Relaxed surfaces of TaYIr2Sb2 (Pmn21)

Miller indices refer to the conventional cell with roughly a = 4.5 Å, b = 9.0 Å, c = 6.4 Å. A slab's termination, or an adsorbate's site, needn't be the most stable one. Unless it was free, the lattice is the bulk crystal's, which may come from another functional.

A (010) slab (8 Ir, 8 Sb, 4 Ta and 4 Y atoms), relaxed in r2SCAN:
24
Lattice="4.4896 0 0 0 6.3535 0 0 0 31.1411" pbc="T T F"
Y 2.245 3.208 7.629
Sb 2.245 0.071 7.654
Ir 0 4.917 8.026
Sb 0 3.096 9.909
Ta 0 0.003 9.976
Ir 2.245 1.535 10.07
Ir 0 4.67 12.037
Ta 2.245 3.173 12.128
Sb 2.245 6.295 12.197
Ir 2.245 1.779 14.205
Y 0 0.068 14.449
Sb 0 3.27 14.41
Sb 2.245 0.093 16.731
Y 2.245 3.245 16.693
Ir 0 4.955 16.936
Sb 0 3.118 18.944
Ta 0 6.35 19.013
Ir 2.245 1.494 19.104
Ir 0 4.711 21.071
Ta 2.245 3.18 21.165
Sb 2.245 6.273 21.232
Ir 2.245 1.741 23.115
Y 0 0.031 23.512
Sb 0 3.248 23.487

A (100) slab (12 Ir, 12 Sb, 6 Ta and 6 Y atoms), relaxed in r2SCAN:
36
Lattice="6.3535 0 0 0 9.0407 0 0 0 26.5241" pbc="T T F"
Sb 6.097 1.094 7.481
Sb 0.105 5.701 7.52
Y 3.257 5.669 7.533
Ir 1.764 3.154 7.758
Ta 3.118 1.086 7.9
Ir 1.522 8.083 7.938
Y 0.108 3.361 9.813
Sb 3.326 3.448 9.876
Ir 4.902 5.84 9.862
Ta 6.332 7.979 9.908
Ir 4.623 1.012 9.968
Sb 3.165 7.837 9.951
Sb 6.315 1.153 12.144
Ir 1.801 3.171 12.117
Sb 0.108 5.672 12.107
Ta 3.16 1.077 12.165
Y 3.268 5.637 12.162
Ir 1.511 8.044 12.154
Ir 4.688 0.997 14.37
Y 0.091 3.404 14.362
Sb 3.284 3.369 14.417
Ir 4.978 5.87 14.407
Sb 3.138 7.888 14.38
Ta 6.337 7.964 14.359
Ta 3.155 1.062 16.616
Sb 6.341 1.204 16.574
Sb 0.149 5.593 16.648
Ir 1.446 8.029 16.556
Ir 1.725 3.201 16.662
Y 3.285 5.679 16.711
Ir 4.698 0.957 18.586
Ta 6.295 7.954 18.624
Ir 4.941 5.887 18.766
Sb 3.282 3.339 19.004
Y 0.081 3.372 18.991
Sb 2.921 7.947 19.044

A (001) slab (8 Ir, 8 Sb, 4 Ta and 4 Y atoms), relaxed in r2SCAN with the first 10 atoms held:
24
Lattice="4.4896 0 0 0 9.0407 0 0 0 27.7299" pbc="T T F"
Ta 0 1.073 12.215
Sb 2.245 7.892 12.165
Sb 2.245 3.357 12.324
Y 0 5.641 12.296
Ir 2.245 0.982 13.726
Ir 2.245 5.889 14.004
Sb 0 1.149 15.342
Ta 2.245 7.968 15.392
Y 2.245 3.4 15.472
Sb 0 5.684 15.5
Ir 2.245 6.113 7.892
Sb 0 1.043 8.897
Y 2.245 3.303 9.036
Sb 0 5.72 9.082
Ta 2.245 8.1 9.186
Ir 0 8.04 10.639
Ir 0 3.143 10.775
Ir 0 8.027 16.84
Ir 0 3.26 17.129
Ta 0 1.1 18.434
Sb 2.245 7.773 18.496
Y 0 5.616 18.72
Sb 2.245 3.43 18.771
Ir 2.245 1.013 19.696

A (110) slab (12 Ir, 12 Sb, 6 Ta and 6 Y atoms), relaxed in r2SCAN:
36
Lattice="6.3535 0 0 0 10.0941 0 0 0 28.156" pbc="T T F"
Ir 4.753 7.573 7.866
Sb 2.816 9.335 8.45
Ta 6.26 9.03 8.922
Sb 0.083 6.08 9.388
Y 3.195 6.088 9.528
Ir 4.695 0.789 9.793
Y 0.177 3.073 10.397
Sb 3.328 3.05 10.451
Ir 1.47 8.177 10.743
Ir 5.002 5.256 11.581
Ta 3.187 10.035 11.598
Sb 0.003 0.088 11.713
Ir 1.79 1.873 12.485
Sb 3.183 7.057 12.565
Ta 6.352 7.111 12.608
Y 3.323 4.042 13.505
Sb 0.151 4.063 13.519
Ir 4.707 8.993 13.564
Sb 3.328 1.038 14.637
Ir 1.53 6.203 14.592
Y 0.146 1.059 14.65
Ta 3.175 8.085 15.548
Sb 0.006 8.139 15.591
Ir 4.967 3.229 15.671
Sb 3.18 5.014 16.443
Ta 0.01 5.161 16.558
Ir 1.825 9.94 16.575
Ir 4.647 7.019 17.413
Sb 0.152 2.052 17.705
Y 3.354 2.029 17.759
Ir 1.518 4.313 18.363
Y 0.018 9.108 18.628
Sb 3.26 9.117 18.768
Ta 3.083 6.166 19.234
Sb 5.992 5.861 19.706
Ir 1.576 7.623 20.29
